Relaxed structures: Al2TeSe4

In Al2TeSe4, one Se atom in 16 was replaced by P or Cl. All runs used one cell of 28 atoms, in which the atoms and the lattice relaxed.

P substituting for Se in Al2TeSe4 (I4/m), 1 in 16, spin-polarized, relaxed in r2SCAN (VASP):
28
Lattice="-0.0097 -7.6684 6.3423 -0.0097 -7.6684 -6.3423 7.6949 0.0097 6.3423" pbc="T T T"
Al 3.778 -7.654 -1.565
Al 0.003 -3.808 -1.583
Se 1.33 -10.252 0
Se 5.12 -8.913 0
Te 0.373 -7.526 0
P 2.528 -6.359 0
Se 1.271 -2.517 0
Al 3.778 -7.654 1.565
Al 0.003 -3.808 1.583
Se 5.058 -14.064 3.159
Se 1.282 -12.755 3.165
Te 3.82 -11.512 3.168
Se 6.369 -10.223 3.168
Se 2.541 -8.984 3.167
Se 5.067 -6.396 3.183
Se 1.292 -5.087 3.177
Te 3.83 -3.844 3.174
Se 6.378 -2.555 3.174
Se 2.551 -1.315 3.175
Al 7.672 -11.472 4.766
Al 3.816 -7.724 4.792
Te 7.673 -15.318 6.342
Se 6.395 -12.771 6.342
Se 5.054 -9.003 6.342
Se 2.511 -6.397 6.342
Se 6.464 -5.141 6.342
Al 7.672 -11.472 7.919
Al 3.816 -7.724 7.892

P substituting for Se in Al2TeSe4 (I4/m), 1 in 16, spin-polarized, relaxed in PBEsol (VASP) (doubtful):
28
Lattice="-0.0151 -7.4006 6.3166 -0.0151 -7.4006 -6.3166 7.412 0.0152 6.3166" pbc="T T T"
Se 2.327 -8.639 -3.161
Se 1.23 -5.051 -3.171
Al 0.002 -3.71 -1.572
Al 3.608 -7.324 -1.548
Se 1.383 -9.897 0
Se 4.899 -8.706 0
Te 0.249 -7.29 0
P 2.411 -5.998 0
Se 1.349 -2.468 0
Al 3.608 -7.324 1.548
Al 0.002 -3.71 1.572
Se 6.15 -9.74 3.148
Te 3.687 -11.101 3.163
Se 2.327 -8.639 3.161
Se 5.03 -6.18 3.165
Se 1.23 -5.051 3.171
Te 3.702 -3.701 3.153
Al 7.385 -11.074 4.748
Al 3.699 -7.443 4.763
Se 6.018 -12.312 6.317
Se 4.893 -8.801 6.317
Se 2.45 -6.061 6.317
Se 6.065 -4.943 6.317
Te 7.394 -0.003 6.317
Al 7.385 -11.074 7.885
Al 3.699 -7.443 7.87
Se 6.15 -9.74 9.485
Se 5.03 -6.18 9.468

Cl substituting for Se in Al2TeSe4 (I4/m), 1 in 16, spin-polarized, relaxed in r2SCAN (VASP):
28
Lattice="-0.0552 -7.6813 6.315 -0.0552 -7.6813 -6.315 7.8859 0.0555 6.315" pbc="T T T"
Se 2.583 -8.902 -3.036
Al 4.068 -7.684 -1.601
Se 1.142 -10.191 0
Se 5.279 -8.951 0
Cl 3.077 -6.36 0
Se 1.252 -2.561 0
Al 4.068 -7.684 1.601
Se 2.583 -8.902 3.036
Te 3.812 -11.474 3.129
Se 1.316 -5.044 3.14
Se 1.261 -12.725 3.175
Se 6.42 -10.248 3.16
Se 5.149 -6.338 3.235
Te 3.867 -3.793 3.186
Se 6.475 -2.567 3.155
Al 7.795 -11.448 4.735
Al 3.801 -7.699 4.748
Al 7.82 -3.777 4.747
Se 6.553 -12.786 6.315
Se 4.946 -9.052 6.315
Te 0.024 -7.654 6.315
Te 7.739 -7.62 6.315
Se 2.485 -6.39 6.315
Se 6.549 -5.074 6.315
Al 7.795 -11.448 7.895
Al 3.801 -7.699 7.882
Al 7.82 -3.777 7.883
Se 5.149 -6.338 9.395

Cl substituting for Se in Al2TeSe4 (I4/m), 1 in 16, spin-polarized, relaxed in PBEsol (VASP):
28
Lattice="-0.032 -7.4261 6.3008 -0.032 -7.4261 -6.3008 7.6249 0.0317 6.3008" pbc="T T T"
Se 2.405 -8.599 -3.055
Se 1.258 -5.004 -3.124
Al -0.035 -11.109 -1.577
Al 3.954 -7.469 -1.603
Se 1.267 -9.84 0
Se 5.115 -8.8 0
Cl 2.997 -6.113 0
Se 1.322 -2.512 0
Al -0.035 -11.109 1.577
Al 3.954 -7.469 1.603
Te 3.718 -11.102 3.147
Se 2.405 -8.599 3.055
Se 1.258 -5.004 3.124
Se 6.252 -9.795 3.159
Se 5.124 -6.147 3.21
Te 3.75 -3.675 3.153
Al 3.714 -7.434 4.74
Al 7.544 -3.683 4.737
Se 6.275 -12.359 6.301
Se 4.826 -8.851 6.301
Te 0.028 -7.41 6.301
Te 7.494 -7.369 6.301
Se 2.455 -6.062 6.301
Se 6.176 -4.915 6.301
Al 3.714 -7.434 7.862
Al 7.544 -3.683 7.865
Se 6.252 -9.795 9.442
Se 5.124 -6.147 9.392
